Relaxed point defects in AlN (Cmc21)

Each is one defect in a periodic cell, named by the atoms that it adds and removes. Nearby atoms may have rearranged, and its site needn't be the most stable one. Unless it was free, the lattice is the bulk crystal's, which may come from another functional.

One interstitial He atom (Al20HeN20), relaxed in r2SCAN with the lattice free:
41
Lattice="-3.104 -0.0084 -5.046 0 0.0167 10.092 -1.552 13.5275 0.0224" pbc="T T T"
Al -3.098 4.475 -3.192
N -3.099 0.887 -3.102
N -3.099 6.271 -2.579
Al -1.546 3.634 -0.658
Al -3.098 6.286 -0.67
Al -1.547 8.994 -0.663
N -1.547 1.755 -0.555
N -1.547 7.18 -0.068
N -3.104 9.856 -0.058
N -3.099 4.493 -0.046
Al -3.099 0.913 0.067
Al -3.097 11.766 0.072
Al -1.547 7.158 1.843
Al -3.1 4.484 1.854
Al -3.101 9.828 1.853
N -3.099 0.883 1.964
N -3.095 11.737 1.984
N -1.547 3.632 2.463
N -3.099 6.28 2.467
N -1.547 8.931 2.458
Al -1.548 1.75 2.566
Al -1.547 12.638 2.593
He -1.547 10.801 3.486
Al -1.548 3.643 4.388
Al -3.1 6.295 4.376
Al -1.547 8.958 4.384
N -1.547 1.764 4.491
N -1.547 12.671 4.515
N -3.1 4.503 5.001
N -1.547 7.176 4.999
N -3.094 9.864 4.988
Al -3.099 0.909 5.091
Al -3.101 11.774 5.118
Al -1.547 7.179 6.912
Al -3.097 9.836 6.899
N -3.104 11.745 7.03
N -1.547 3.638 7.509
N -1.547 8.982 7.524
Al -1.546 1.757 7.612
Al -1.547 12.602 7.638
N -1.547 12.636 9.541
